Relaxed structures: amorphous Al54B25Si16Sr5 oxide

A learned potential made each cell by melting and quenching, and DFT then relaxed it at 0 K.

A cell of the glass, with its volume free (Al22B10O62Si6Sr2), relaxed in r2SCAN+rVV10:
102
Lattice="10.6416 0 0 0 10.6416 0 0 0 10.6416" pbc="T T T"
O 8.748 5.35 0.435
O 7.419 10.086 0.403
Al 9.799 6.735 0.473
Sr 5.103 8.46 0.466
O 6.011 1.724 0.644
Si 1.394 9.571 0.738
B 2.795 2.546 0.876
O 10.456 9.348 0.907
Si 2.099 6.701 0.953
O 1.52 2.938 1.14
O 6.771 4.118 1.2
Si 6.749 0.452 1.501
O 0.605 6.553 1.481
O 9.531 2.972 1.604
O 8.843 7.842 1.621
O 3.593 1.967 1.829
Al 5.39 3.137 1.759
Al 8.445 4.291 1.903
O 3.343 7.038 1.92
B 9.729 8.847 1.955
O 4.309 4.445 2.131
O 2.169 9.724 2.117
O 5.431 10.308 2.103
Si 0.303 2.599 2.214
O 6.097 6.93 2.183
Al 4.651 6.074 2.621
O 7.723 0.942 2.654
O 0.539 1.116 2.767
Al 4.404 0.841 2.878
Al 7.638 7.136 2.988
O 8.712 5.682 3.095
O 10.012 9.253 3.232
O 5.536 2.181 3.363
Al 1.527 10.586 3.542
O 0.496 3.541 3.56
O 7.704 3.744 3.629
Al 7.306 2.071 3.925
O 3.194 0.566 4.037
O 7.853 8.531 3.993
Sr 2.912 3.694 4.066
B 8.089 5.016 4.244
O 4.294 5.968 4.347
B 9.093 8.943 4.307
O 7.074 5.922 4.698
O 8.96 1.872 4.978
Al 10.267 3.141 5.035
O 1.808 7.954 5.11
O 9.155 4.6 5.345
Al 3.05 6.835 5.336
O 1.352 10.528 5.369
O 9.606 9.055 5.533
Al 5.65 6.003 5.75
Al 3.013 0.473 5.817
O 6.824 1.748 5.758
Al 0.662 8.986 5.899
O 2.428 5.298 6.028
B 8.205 1.56 6.092
O 3.592 2.241 6.053
O 0.894 2.899 6.149
O 5.483 4.246 6.339
O 4.438 7.366 6.307
Al 5.309 2.463 6.48
O 4.337 10.269 6.484
B 9.358 5.201 6.616
O 9.552 6.475 6.797
O 8.75 1.177 7.234
Al 2.209 2.691 7.191
Al 4.3 8.792 7.348
B 2.351 5.387 7.379
O 6.432 6.187 7.474
O 9.468 4.233 7.612
O 0.404 8.694 7.618
O 2.266 1.057 7.843
Al 9.569 7.781 7.945
O 2.199 6.525 8.048
O 2.634 4.176 8.112
Al 5.947 4.467 8.084
O 7.969 8.338 8.141
O 5.414 2.628 8.23
O 2.789 9.116 8.363
Si 6.696 7.455 8.515
B 8.979 1.27 8.581
B 8.733 3.685 8.598
O 5.394 8.405 8.625
Al 1.422 7.864 8.834
Si 2.729 0.013 8.994
O 6.79 0.506 9.025
O 7.513 4.235 8.957
O 9.119 2.5 9.159
O 9.065 0.15 9.384
O 10.374 7.247 9.497
Al 5.425 1.447 9.562
O 5.143 4.93 9.586
O 4.158 0.261 9.665
Al 3.462 4.472 9.735
B 7.756 10.598 9.771
O 6.852 6.884 10.025
O 1.619 0.004 10.194
O 3.449 2.842 10.347
Al 7.022 5.197 10.464
O 2.485 5.579 10.553
O 2.015 8.157 10.636

A cell of the glass, with its volume free (Al20B10O59Si6Sr2), relaxed in r2SCAN+rVV10:
97
Lattice="10.4478 0 0 0 10.4478 0 0 0 10.4478" pbc="T T T"
B 3.903 2.542 0.136
O 2.093 5.823 0.183
O 2.411 2.065 0.322
O 5.6 9.422 0.447
O 2.702 9.669 0.353
B 1.323 2.987 0.451
O 4.677 7.243 0.512
O 7.091 1.443 0.615
O 8.411 3.848 0.716
O 4.515 2.618 1.386
O 10.259 5.941 1.386
O 4.487 5.219 1.606
O 9.042 8.485 1.578
O 0.81 3.278 1.661
Si 1.418 6.262 1.677
O 1.642 7.84 1.797
Al 7.413 2.442 1.944
Al 9.724 4.131 1.925
Al 2.864 9.115 1.993
O 7.104 6.512 2.087
Al 5.344 6.844 2.18
B 8.625 9.562 2.283
O 9.522 0.175 2.407
Si 4.824 3.824 2.378
Al 8.862 6.86 2.358
O 6.448 3.851 2.566
O 9.083 2.509 2.728
O 4.379 8.362 2.775
O 1.982 5.467 2.923
O 7.404 9.568 2.924
B 9.678 1.34 3.098
O 8.905 5.071 3.237
O 2.43 10.281 3.158
B 6.572 0.13 3.363
O 6.845 1.442 3.378
Al 7.022 5.283 3.613
O 4.059 3.623 3.778
O 5.333 6.021 3.83
O 9.947 7.261 3.791
O 5.36 10.24 3.943
B 4.777 8.983 3.988
O 0.05 1.31 4.235
Al 2.678 4.633 4.271
Al 1.388 10.393 4.472
O 7.714 6.633 4.596
B 0.374 7.657 4.752
Al 9.343 5.84 5.005
O 0.802 8.871 5.021
O 1.703 3.543 5.116
O 7.043 4.006 5.09
O 4.679 8.359 5.152
Al 0.28 2.751 5.326
Al 4.631 6.635 5.322
Sr 5.24 2.107 5.381
O 9.411 3.971 5.504
O 3.107 5.837 5.503
B 8.112 3.429 5.613
O 0.584 6.535 5.618
O 2.036 0.625 5.922
Al 7.315 7.277 6.136
O 8.058 2.204 6.312
O 5.855 6.407 6.629
O 7.449 8.932 6.559
O 8.699 6.346 6.753
Al 1.917 6.376 6.849
O 0.169 2.014 7.009
O 4.782 3.823 7.152
Si 1.623 1.134 7.36
O 3.082 7.576 7.404
Si 9.036 1.77 7.572
O 9.098 0.193 7.812
O 2.008 4.888 7.846
Al 5.689 5.125 7.841
O 2.776 2.093 7.882
Si 7.874 9.527 7.991
Al 3.303 3.709 8.072
Al 9.358 6.799 8.264
B 4.028 7.409 8.307
O 0.66 6.898 8.427
O 1.462 0.165 8.648
O 6.723 10.418 8.633
O 4.395 6.067 8.746
O 8.724 2.734 8.79
O 8.62 8.3 8.829
O 4.654 8.453 8.927
O 6.942 4.702 8.959
Al 0.913 5.223 9.25
O 9.449 5.277 9.212
Si 8.317 4.117 9.563
Al 2.795 0.601 9.793
O 4.436 1.353 9.835
O 0.872 3.54 9.76
O 3.86 3.81 9.816
Al 6.027 0.501 10.14
Sr 0.397 8.889 10.194
B 5.001 8.414 10.271
Al 3.903 5.585 10.424

A cell of the glass, with its volume free (Al21B9O61Si7Sr2), relaxed in r2SCAN+rVV10:
100
Lattice="10.681 0 0 0 10.681 0 0 0 10.681" pbc="T T T"
Al 1.377 10.237 0.126
O 10.271 4.506 0.241
Al 9.067 8.943 0.163
O 5.419 9.637 0.226
O 2.142 3.704 0.422
O 10.086 7.472 0.353
O 7.682 5.758 0.48
B 7.126 7.061 0.564
Si 1.162 4.99 0.69
Al 3.955 3.505 0.765
Al 6.935 10.269 0.782
Sr 3.848 7.382 1.004
O 9.884 2.052 1.141
O 4.759 4.965 1.211
O 1.316 0.403 1.612
O 6.233 7.12 1.578
O 6.97 1.094 1.691
O 4.269 2.12 1.679
O 8.241 9.36 1.787
Al 8.246 2.296 1.878
Al 6.363 5.262 1.931
O 7.334 3.723 2.061
O 1.123 5.752 2.062
Si 0.394 1.509 2.257
Al 5.429 1.369 2.655
O 1.078 2.829 2.915
B 8.355 8.903 3.09
O 5.195 10.399 3.231
O 9.413 8.131 3.433
O 10.229 0.759 3.458
O 3.207 7.158 3.468
Al 1.755 6.116 3.609
O 8.678 2.474 3.681
O 6.489 5.251 3.727
B 1.749 3.33 4.036
Al 7.2 3.649 3.986
O 6.025 2.259 4.06
O 2.267 4.553 4.131
O 7.463 9.262 4.061
B 9.388 1.458 4.272
Si 5.947 9.697 4.451
O 0.763 7.075 4.642
Si 10.07 7.827 4.91
Si 3.564 7.879 4.866
O 5.171 8.303 4.918
O 1.861 2.513 5.146
O 2.74 9.233 5.077
O 9.242 1.119 5.586
O 10.312 9.306 5.624
O 6.146 0.021 5.741
O 3.47 0.686 5.68
Sr 5.698 5.788 5.835
Al 6.042 2.181 5.85
O 7.229 3.59 5.862
O 9.078 7.026 5.887
B 2.886 10.188 6.029
Si 3.108 2.207 6.134
O 3.385 6.797 6.082
O 4.486 3.017 6.161
Si 9.763 10.523 6.473
O 0.79 5.298 6.792
O 9.391 4.303 7.219
Al 8.994 6.114 7.332
Al 2.207 6.201 7.262
O 2.468 10.012 7.311
O 6.847 1.726 7.418
Al 6.768 10.664 7.411
B 0.074 4.443 7.534
O 8.508 10.208 7.516
O 0.059 0.392 7.654
O 2.485 2.162 7.652
Al 8.038 3.068 7.676
O 7.278 6.139 7.734
O 3.001 4.822 8.164
O 1.69 7.604 8.208
Al 1.689 0.73 8.333
B 6.658 5.17 8.48
O 5.265 5.328 8.5
O 5.781 9.91 8.526
O 0.537 3.819 8.652
B 4.206 4.528 8.765
O 9.86 6.455 8.837
O 7.267 4.067 8.912
Al 2.739 8.918 8.866
O 9.085 2.113 8.976
Al 9.318 0.328 9.054
Al 2.212 3.277 9.133
O 4.299 8.282 9.317
O 4.079 3.422 9.593
B 5.221 9.288 9.582
O 2.595 10.573 9.583
O 1.092 1.798 9.735
Al 0.736 7.357 9.758
Al 10.341 2.838 10.014
O 10.424 9.961 10.068
O 1.69 5.978 10.24
O 8.103 10.464 10.199
O 7.599 7.985 10.39
Al 9.268 5.986 10.462
O 1.851 8.535 10.578

A cell of the glass, with its volume free (Al22B10O62Si6Sr2), relaxed in r2SCAN+rVV10:
102
Lattice="10.622 0 0 0 10.622 0 0 0 10.622" pbc="T T T"
B 5.131 0.669 0.176
O 1.388 6.675 0.163
Al 10.583 5.519 0.319
O 4.091 1.547 0.368
Si 7.749 7.114 0.371
O 1.798 1.883 0.481
Sr 5.641 3.708 0.478
Al 1.135 8.593 0.496
O 10.135 9.222 0.723
O 9.162 6.41 0.848
O 3.608 5.206 0.871
O 5.334 10.141 0.865
B 2.909 1.457 1.126
Si 8.218 0.929 1.204
O 9.655 1.547 1.186
Al 0.452 2.454 1.361
O 0.43 4.233 1.397
O 7.119 2.052 1.675
O 7.15 7.787 1.718
Al 6.299 9.281 1.999
O 1.557 8.615 2.186
O 2.96 1.091 2.404
O 7.7 10.429 2.359
Al 3.748 5.355 2.639
O 5.439 4.712 2.721
Sr 9.502 8.417 2.836
O 1.937 5.936 2.874
O 4.094 7.169 3.042
O 0.727 2.536 3.125
Al 1.016 4.433 3.187
Al 6.813 1.343 3.301
Al 2.317 7.576 3.286
O 5.257 0.708 3.695
O 5.755 8.766 3.666
O 3.012 4.073 3.766
Al 3.45 0.83 4.034
B 5.047 7.594 3.97
O 9.657 0.711 4.129
O 10.284 5.052 4.076
Al 6.361 4.431 4.156
Si 0.492 1.443 4.33
O 7.096 2.823 4.289
O 1.606 0.246 4.463
O 7.661 5.42 4.701
B 3.755 3.488 4.77
O 7.35 0.432 4.873
O 2.075 7.972 4.975
Al 5.582 10.029 4.998
O 5.196 6.982 5.134
B 8.827 0.146 5.182
O 3.531 2.238 5.186
Si 9.202 5.438 5.203
O 3.799 10.078 5.173
O 4.861 4.285 5.303
O 8.965 9.351 5.271
O 9.516 7.099 5.418
O 0.645 2.376 5.6
Al 7.529 2.018 5.787
B 9.772 8.392 5.813
Al 2.201 9.724 5.825
Al 4.795 5.797 6.302
O 8.937 1.071 6.373
O 9.388 4.433 6.48
Al 1.74 7.18 6.533
O 0.28 8.723 6.524
O 5.981 9.381 6.532
O 3.076 5.864 6.803
Al 1.492 2.042 7.058
O 6.715 2.783 7.07
O 1.716 0.288 7.208
O 1.995 3.785 7.317
O 0.593 6.074 7.26
O 2.467 8.52 7.476
Al 0.091 4.262 7.657
B 2.618 4.922 7.764
O 5.629 5.796 7.786
B 5.924 9.809 7.804
Al 9.494 1.296 8.031
O 8.217 6.37 8.023
O 0.091 2.513 8.123
Al 0.893 9.5 8.242
B 7.268 2.945 8.274
O 7.071 10.45 8.273
Al 9.896 6.607 8.377
O 4.835 9.711 8.616
Si 6.943 5.68 8.675
O 10.064 10.473 8.718
O 8.05 1.926 8.864
O 7.139 4.057 9.027
O 10.454 8.114 8.999
Al 3.448 8.803 8.989
O 2.757 5.093 9.092
O 10.266 5.058 9.27
B 7.164 0.675 9.366
Al 9.258 9.33 9.84
O 1.976 9.444 9.789
O 6.004 1.274 9.899
O 3.776 7.391 9.934
O 7.926 8.233 9.882
O 6.713 6.043 10.287
O 8.029 0.125 10.415
Si 2.921 6.122 10.358

A cell of the glass, with its volume free (Al20B10O59Si6Sr2), relaxed in r2SCAN+rVV10:
97
Lattice="10.6959 0 0 0 10.6959 0 0 0 10.6959" pbc="T T T"
O 2.748 0.001 0.064
O 0.481 0.52 0.284
Si 10.631 5.552 0.396
Al 4.205 6.437 0.57
Si 6.756 0.452 0.686
Sr 9.469 2.334 0.769
B 1.733 0.382 0.932
O 3.429 4.976 1.109
O 0.35 4.269 1.307
Al 7.975 6.622 1.307
O 0.053 8.766 1.444
O 9.818 6.568 1.46
O 8.013 10.487 1.464
O 7.539 4.97 1.651
O 5.874 1.235 1.775
O 5.246 6.949 1.781
B 3.722 3.993 1.96
O 1.909 0.567 2.228
B 10.362 7.722 2.157
O 2.699 3.163 2.419
O 4.988 3.706 2.447
O 7.546 7.698 2.639
Al 1.24 4.147 2.773
Al 6.445 4.64 2.921
Si 6.05 7.297 3.126
O 9.208 1.36 3.165
Al 5.543 2.096 3.173
Al 8.262 10.544 3.194
Al 2.293 1.675 3.464
O 1.843 5.533 3.521
O 10.357 7.579 3.496
O 0.689 2.697 3.724
O 6.884 3.103 3.875
O 5.308 8.533 3.87
O 4.099 1.596 4.005
O 6.125 5.939 4.009
O 9.181 9.524 4.227
O 6.799 0.005 4.257
Si 10.013 2.03 4.386
B 9.699 8.305 4.46
B 1.545 5.621 4.861
O 9.025 3.155 5.016
B 7.687 3.371 5.017
Si 6.017 9.458 4.975
O 2.046 0.738 5.075
O 0.247 5.358 5.252
Al 3.727 0.795 5.487
O 10.4 0.982 5.563
O 9.609 7.821 5.736
O 2.51 5.841 5.779
O 4.788 10.13 5.877
O 7.07 3.947 6.05
O 6.808 8.574 6.062
B 1.05 1.017 6.185
Al 10.143 6.321 6.429
O 1.303 2.412 6.586
O 4.185 1.536 6.978
Sr 9.071 9.917 7.006
B 7.592 4.597 7.215
O 8.942 5.215 7.183
O 1.137 0.133 7.323
Al 2.164 5.567 7.447
Al 6.591 7.445 7.435
Al 5.107 0.031 7.566
O 6.527 5.597 7.596
O 0.592 6.768 7.678
O 6.681 0.684 7.842
O 3.57 4.395 7.792
Si 0.97 2.73 8.128
Al 3.727 2.693 8.173
O 0.92 4.362 8.195
O 5.125 7.948 8.208
O 8.043 7.968 8.21
O 7.825 3.575 8.305
O 2.93 6.931 8.417
Al 9.585 4.171 8.539
Al 5.175 4.807 8.473
O 3.796 10.26 8.632
Al 6.869 2.148 8.804
O 10.2 2.453 8.76
Al 2.042 0.01 8.863
O 5.315 3.059 8.934
O 2.245 2.011 8.95
B 4.205 7.277 9.021
Al 1.367 7.481 9.062
O 1.143 9.178 9.406
B 8.309 8.214 9.535
O 4.811 6.011 9.659
O 9.143 9.32 9.703
O 9.545 4.925 10.094
Al 4.164 9.708 10.304
O 7.411 1.585 10.365
O 3.809 7.978 10.356
O 1.068 6.48 10.463
O 7.822 7.429 10.502
Al 10.564 9.579 10.632
O 5.783 10.141 10.595

A cell of the glass, with its volume free (Al22B10O62Si6Sr2), relaxed in r2SCAN+rVV10:
102
Lattice="10.8042 0 0 0 10.8042 0 0 0 10.8042" pbc="T T T"
Si 6.543 1.332 0.028
Al 9.427 5.562 0.27
O 9.963 10.631 0.263
O 6.728 10.663 0.69
Al 3.136 0.709 0.789
O 3.079 2.535 0.819
Al 0.575 9.821 0.798
O 7.814 5.46 0.909
O 5.852 2.4 1.005
O 10.538 5.736 1.525
O 1.771 0.009 1.611
B 7.227 4.718 1.88
Al 4.482 2.664 2.092
O 8.418 9.011 2.13
O 5.879 4.995 2.197
O 4.048 0.887 2.318
O 0.064 8.828 2.283
Al 6.937 10.046 2.343
B 0.677 5.687 2.423
O 7.832 3.701 2.535
O 4.309 7.051 2.631
O 1.659 6.579 2.665
O 3.574 4.253 2.846
O 5.53 9.123 2.806
B 9.58 9.17 2.813
B 4.396 8.409 2.864
Si 4.672 5.531 3.108
O 7.6 0.616 3.2
O 3.131 9.057 3.155
Al 2.811 0.114 3.301
Al 1.525 8.16 3.266
Al 7.267 2.367 3.444
O 0.683 4.607 3.4
O 10.279 1.57 3.538
O 1.849 2.111 3.483
B 0.749 1.314 3.699
O 5.471 2.428 3.686
Al 2.293 3.694 4.132
O 9.604 9.736 4.067
O 1.217 0.021 4.151
Al 9.026 0.691 4.42
B 0.304 5.078 4.68
O 4.887 5.584 4.688
O 3.665 0.613 5.023
Si 4.635 2.052 5.05
O 8.122 2.186 4.977
O 10.185 5.971 4.998
O 1.1 8.226 4.964
O 3.553 3.183 5.305
Al 0.267 9.792 5.315
O 1.268 4.513 5.529
O 10.077 0.36 6.03
O 5.702 1.979 6.237
Al 4.379 6.068 6.24
Al 10.14 7.017 6.432
O 3.753 7.729 6.355
O 7.667 10.692 6.356
Si 2.744 0.436 6.49
Al 7.41 1.664 6.482
O 9.814 8.793 6.549
O 1.783 9.921 6.545
O 1.701 1.657 6.637
Al 2.102 8.164 6.729
Si 9.082 10.235 6.984
O 0.982 6.817 7.132
Al 1.561 5.156 7.191
O 3.281 5.123 7.278
O 5.609 6.454 7.411
O 3.854 0.479 7.612
O 9.101 6.296 7.589
O 8.178 2.431 7.78
Al 1.18 2.34 8.091
Sr 4.664 3.104 8.103
Al 4.554 7.87 8.105
O 0.588 4.045 8.181
O 2.77 8.276 8.534
O 5.543 9.172 8.625
O 9.136 10.467 8.577
B 8.828 6.667 8.847
Al 6.195 5.921 8.969
Al 4.724 10.64 8.999
O 2.574 2.569 9.139
Al 7.999 3.321 9.209
O 6.546 4.257 9.177
O 7.527 6.949 9.228
O 10.676 2.103 9.268
O 5.793 1.214 9.396
B 10.771 3.651 9.549
O 4.707 6.647 9.695
Al 9.498 0.895 9.811
O 9.473 4.173 9.846
B 2.136 8.064 9.772
O 9.711 6.852 9.895
B 3.543 6.089 10.163
O 1.254 8.887 10.326
O 3.672 10.575 10.337
O 8.07 1.888 10.386
O 3.513 4.721 10.364
O 2.439 6.841 10.386
Sr 8.08 8.931 10.371
Si 2.455 3.491 10.475
O 0.904 3.909 10.605
